Relaxed surfaces of HgPt7Ba16O24 (Cmmm)

Miller indices refer to the conventional cell with roughly a = 7.7 Å, b = 16.6 Å, c = 13.3 Å. A slab's termination, or an adsorbate's site, needn't be the most stable one. Unless it was free, the lattice is the bulk crystal's, which may come from another functional.

A (001) slab (16 Ba, 1 Hg, 24 O and 7 Pt atoms), relaxed in r2SCAN with the first 16 atoms held:
48
Lattice="7.7203 0 0 3.8602 8.3533 0 0 0 26.5862" pbc="T T F"
Ba 0 0 11.888
Ba 3.86 0 11.912
Ba 3.86 4.175 11.887
Ba 7.72 4.178 11.887
O 1.928 2.09 12.031
O 5.793 2.09 12.031
O 5.788 6.264 12.031
O 9.653 6.264 12.031
O 0 0 14.54
O 3.86 0 14.543
O 3.86 4.116 14.533
O 7.72 4.237 14.533
Ba 1.942 2.141 14.672
Ba 5.778 2.141 14.672
Ba 5.802 6.212 14.672
Ba 9.638 6.212 14.672
O 1.934 2.084 7.911
O 5.786 2.084 7.911
O 5.795 6.269 7.911
O 9.646 6.269 7.911
Ba 0 0 7.99
Ba 3.86 0 8.008
Ba 3.86 4.176 7.985
Ba 7.72 4.177 7.985
O 1.93 4.177 9.827
O 5.79 4.177 9.827
O 1.901 0 9.861
O 5.819 0 9.861
Pt 1.934 2.09 9.959
Pt 5.787 2.09 9.959
Pt 5.794 6.264 9.959
Pt 9.647 6.264 9.959
Hg 0 0 16.614
Pt 3.86 0 16.623
O 7.72 2.339 16.649
Pt 3.86 4.067 16.616
Pt 7.72 4.287 16.616
O 3.86 6.014 16.649
O 3.86 2.004 16.745
O 7.72 6.349 16.745
Ba 1.945 2.149 18.573
Ba 5.776 2.149 18.573
Ba 5.805 6.204 18.573
Ba 9.636 6.204 18.573
O 0 0 18.669
O 3.86 0 18.671
O 3.86 4.103 18.68
O 7.72 4.25 18.68

A (120) slab (64 Ba, 4 Hg, 96 O and 28 Pt atoms), relaxed in r2SCAN with the first 88 atoms held:
192
Lattice="13.2881 0 0 0 22.7491 0 0 0 27.1955" pbc="T T F"
Ba 1.937 10.734 12.108
Ba 11.351 10.734 12.108
Pt 0 13.622 12.084
O 2.077 13.592 12.111
O 11.212 13.592 12.111
Ba 1.937 22.125 12.126
O 4.578 22.078 12.149
O 8.71 22.078 12.149
Ba 11.351 22.125 12.126
Pt 0 2.098 12.221
O 2.077 2.128 12.193
O 11.212 2.128 12.193
Ba 4.723 2.172 12.153
Ba 8.565 2.172 12.153
Ba 1.937 4.986 12.197
O 4.578 5.014 12.151
Pt 6.644 5.018 12.154
O 8.71 5.014 12.151
Ba 11.351 4.986 12.197
Pt 0 7.86 12.152
O 2.067 7.86 12.152
Ba 4.698 7.86 12.152
Ba 8.59 7.86 12.152
O 11.221 7.86 12.152
O 4.578 10.706 12.153
Pt 6.644 10.702 12.151
O 8.71 10.706 12.153
Ba 4.723 13.548 12.151
Ba 8.565 13.548 12.151
Ba 1.937 16.344 12.179
Ba 11.351 16.344 12.179
O 4.578 16.392 12.155
Pt 6.644 16.39 12.15
O 8.71 16.392 12.155
Hg 0 19.235 12.152
O 2.07 19.235 12.152
Ba 4.721 19.235 12.152
Ba 8.567 19.235 12.152
O 11.218 19.235 12.152
Pt 6.644 22.08 12.154
O 0 12.191 13.406
O 0 6.387 13.514
O 0 0.578 13.626
O 6.644 3.483 13.57
O 6.644 9.18 13.58
O 6.644 14.857 13.57
O 6.644 20.535 13.559
O 0 17.523 13.734
Ba 1.937 1.98 14.942
Ba 11.351 1.98 14.942
O 2.077 4.837 14.946
O 11.212 4.837 14.946
Pt 0 4.867 14.918
Pt 6.644 1.947 14.986
O 4.578 1.952 14.988
O 8.71 1.952 14.988
Ba 4.723 4.794 14.986
Ba 8.565 4.794 14.986
Ba 1.937 7.589 15.014
O 4.578 7.637 14.99
Pt 6.644 7.635 14.985
O 8.71 7.637 14.99
Ba 11.351 7.589 15.014
Hg 0 10.48 14.987
O 2.07 10.48 14.987
Ba 4.721 10.48 14.987
Ba 8.567 10.48 14.987
O 11.218 10.48 14.987
O 4.578 13.323 14.984
Pt 6.644 13.325 14.989
O 8.71 13.323 14.984
Ba 1.937 13.371 14.96
Ba 11.351 13.371 14.96
O 2.077 16.123 15.028
O 11.212 16.123 15.028
Ba 4.723 16.166 14.988
Ba 8.565 16.166 14.988
Ba 1.937 18.981 15.032
O 4.578 19.008 14.986
Pt 6.644 19.013 14.988
O 8.71 19.008 14.986
Ba 11.351 18.981 15.032
Pt 0 21.855 14.987
O 2.067 21.855 14.987
Ba 4.698 21.855 14.987
Ba 8.59 21.855 14.987
O 11.221 21.855 14.987
Pt 0 16.093 15.056
O 6.644 3.979 8.315
O 0 12.499 8.32
O 6.644 20.998 8.261
O 6.644 9.699 8.354
Hg 0 5.386 9.181
Pt 6.644 14.066 9.154
Pt 0 22.411 9.181
Ba 4.732 5.219 9.284
Ba 8.556 5.219 9.284
O 2 5.383 9.264
O 11.288 5.383 9.264
Ba 2.12 8.211 9.329
Ba 11.168 8.211 9.329
Ba 4.765 11.011 9.333
Ba 8.523 11.011 9.333
Ba 1.913 13.755 9.295
Ba 11.375 13.755 9.295
O 4.687 13.982 9.312
O 8.601 13.982 9.312
Ba 2.033 19.538 9.281
Ba 11.256 19.538 9.281
Ba 4.737 22.264 9.259
Ba 8.551 22.264 9.259
O 2.047 22.447 9.256
O 11.241 22.447 9.256
Pt 0 10.921 9.44
Ba 4.626 16.663 9.35
Ba 8.662 16.663 9.35
Pt 6.644 19.476 9.447
Ba 2.064 2.324 9.474
Ba 11.224 2.324 9.474
O 4.574 2.415 9.509
Pt 6.644 2.435 9.487
O 8.714 2.415 9.509
O 4.596 8.125 9.502
Pt 6.644 8.142 9.488
O 8.692 8.125 9.502
O 2.064 10.917 9.486
O 11.225 10.917 9.486
O 2.037 16.954 9.505
O 11.252 16.954 9.505
Pt 0 17.077 9.522
O 4.586 19.465 9.489
O 8.702 19.465 9.489
O 0 9.128 10.567
O 0 14.956 10.607
O 6.644 17.738 10.647
O 0 21.057 10.551
O 6.644 0.686 10.663
O 6.644 6.386 10.665
O 0 3.519 10.825
O 6.644 12.146 10.853
O 0 3.378 16.241
O 6.644 0.529 16.321
O 6.644 11.902 16.316
O 6.644 17.569 16.299
O 6.644 6.289 16.501
O 0 14.687 16.559
O 0 20.567 16.566
O 0 8.786 16.688
O 4.6 4.527 17.624
O 8.689 4.527 17.624
Pt 0 12.929 17.635
O 2.055 12.955 17.611
O 11.234 12.955 17.611
O 2.081 18.754 17.647
O 11.207 18.754 17.647
Pt 6.644 4.522 17.663
O 2.05 7.236 17.729
O 11.238 7.236 17.729
Ba 4.669 13 17.741
Ba 8.619 13 17.741
Pt 0 18.753 17.69
O 2.005 1.464 17.823
O 11.283 1.464 17.823
Ba 4.758 1.714 17.787
Ba 8.53 1.714 17.787
Ba 1.969 4.557 17.788
Ba 11.319 4.557 17.788
Pt 0 7.172 17.827
Ba 4.651 7.35 17.828
Ba 8.637 7.35 17.828
O 4.686 10.039 17.824
O 8.602 10.039 17.824
O 4.687 15.689 17.814
O 8.601 15.689 17.814
Ba 4.732 18.645 17.758
Ba 8.556 18.645 17.758
O 4.65 21.322 17.759
O 8.638 21.322 17.759
Ba 2.114 21.451 17.827
Ba 11.174 21.451 17.827
Hg 0 1.487 17.898
Ba 1.946 10.15 17.923
Ba 11.343 10.15 17.923
Ba 1.932 15.905 17.877
Ba 11.356 15.905 17.877
Pt 6.644 21.239 17.875
Pt 6.644 9.96 18.004
Pt 6.644 15.608 18.004
O 6.644 2.951 18.791
O 0 11.384 18.798
O 0 17.177 18.811
O 0 5.556 18.928

A (130) slab (48 Ba, 3 Hg, 72 O and 21 Pt atoms), relaxed in r2SCAN with the first 66 atoms held:
144
Lattice="13.2881 0 0 0 14.2788 0 0 0 30.0864" pbc="T T F"
Ba 1.937 12.2 12.171
O 4.578 12.182 12.221
Pt 6.644 12.177 12.219
O 8.71 12.182 12.221
Ba 11.351 12.2 12.171
O 0 4.898 12.416
O 6.644 2.253 12.785
Pt 0 9.392 12.785
O 2.067 9.392 12.785
Ba 4.698 9.392 12.785
Ba 8.59 9.392 12.785
O 11.221 9.392 12.785
O 0 13.886 13.153
O 4.578 6.602 13.349
O 8.71 6.602 13.349
Ba 1.937 6.584 13.399
Pt 6.644 6.607 13.351
Ba 11.351 6.584 13.399
Ba 4.723 3.817 13.915
Ba 8.565 3.817 13.915
O 6.644 10.969 13.923
Pt 0 3.759 13.996
O 2.077 3.783 13.963
O 11.212 3.783 13.963
Ba 1.937 1.072 14.443
Ba 11.351 1.072 14.443
O 0 8.219 14.412
O 4.578 1.03 14.476
Pt 6.644 1.033 14.48
O 8.71 1.03 14.476
O 6.644 5.383 15.043
Hg 0 12.523 15.043
O 2.07 12.523 15.043
Ba 4.721 12.523 15.043
Ba 8.567 12.523 15.043
O 11.218 12.523 15.043
Ba 1.937 9.695 15.643
O 4.578 9.737 15.61
Pt 6.644 9.734 15.606
O 8.71 9.737 15.61
Ba 11.351 9.695 15.643
O 0 2.548 15.675
Pt 0 7.008 16.09
O 2.077 6.984 16.123
O 11.212 6.984 16.123
Ba 4.723 6.949 16.171
Ba 8.565 6.949 16.171
O 6.644 14.076 16.164
Ba 1.937 4.182 16.687
O 4.578 4.164 16.737
Pt 6.644 4.159 16.736
O 8.71 4.164 16.737
Ba 11.351 4.182 16.687
O 0 11.16 16.933
Pt 0 1.375 17.301
O 2.067 1.375 17.301
Ba 4.698 1.375 17.301
Ba 8.59 1.375 17.301
O 11.221 1.375 17.301
O 6.644 8.514 17.301
O 0 5.868 17.67
Ba 1.937 12.845 17.916
Ba 11.351 12.845 17.916
O 4.578 12.864 17.866
Pt 6.644 12.869 17.867
O 8.71 12.864 17.866
O 0 13.252 8.131
Pt 6.644 0.431 8.318
O 4.835 0.248 8.721
O 8.454 0.248 8.721
Ba 1.945 0.239 8.853
Ba 11.343 0.239 8.853
Pt 0 11.88 9.536
Ba 4.765 11.879 9.459
Ba 8.523 11.879 9.459
O 2.091 11.899 9.564
O 11.197 11.899 9.564
O 0 2.001 9.816
O 6.644 4.917 9.765
Pt 6.644 9.326 9.844
Ba 2.109 9.193 9.929
Ba 11.179 9.193 9.929
O 4.635 9.264 9.969
O 8.653 9.264 9.969
Hg 0 6.436 10.391
Ba 4.753 6.299 10.536
Ba 8.535 6.299 10.536
O 1.998 6.462 10.465
O 11.29 6.462 10.465
O 6.644 13.336 10.669
O 0 10.31 10.963
Ba 1.938 3.45 11.166
Ba 11.35 3.45 11.166
Pt 6.644 3.628 11.2
O 4.58 3.607 11.258
O 8.709 3.607 11.258
Pt 0 0.792 11.502
O 2.087 0.773 11.51
O 11.202 0.773 11.51
Ba 4.794 0.786 11.557
Ba 8.494 0.786 11.557
O 6.644 7.742 11.775
O 6.644 3.138 18.478
Pt 0 10.04 18.545
O 2.075 10.069 18.53
Ba 4.768 10.103 18.46
Ba 8.52 10.103 18.46
O 11.213 10.069 18.53
Ba 1.937 7.357 18.943
Ba 11.351 7.357 18.943
Pt 6.644 7.258 19.04
O 0 0.441 19.089
O 4.572 7.255 19.056
O 8.716 7.255 19.056
Ba 4.729 4.493 19.543
Ba 8.559 4.493 19.543
O 6.644 11.742 19.457
O 2.014 4.324 19.579
O 11.274 4.324 19.579
Hg 0 4.415 19.709
O 4.589 1.679 19.954
Pt 6.644 1.656 19.983
O 8.699 1.679 19.954
Ba 2.098 1.627 20.132
Ba 11.19 1.627 20.132
O 0 9.348 20.428
O 2.064 13.253 20.533
O 11.224 13.253 20.533
Pt 0 13.257 20.597
O 6.644 6.1 20.684
Ba 4.773 13.184 20.686
Ba 8.515 13.184 20.686
O 4.661 10.246 21.302
O 8.627 10.246 21.302
O 6.644 0.362 21.422
Ba 1.997 10.634 21.407
Ba 11.292 10.634 21.407
Pt 0 7.735 21.505
Pt 6.644 10.173 21.467
O 2.036 7.787 21.552
O 11.252 7.787 21.552
Ba 4.569 7.733 21.684
Ba 8.719 7.733 21.684
O 0 12.029 22.08
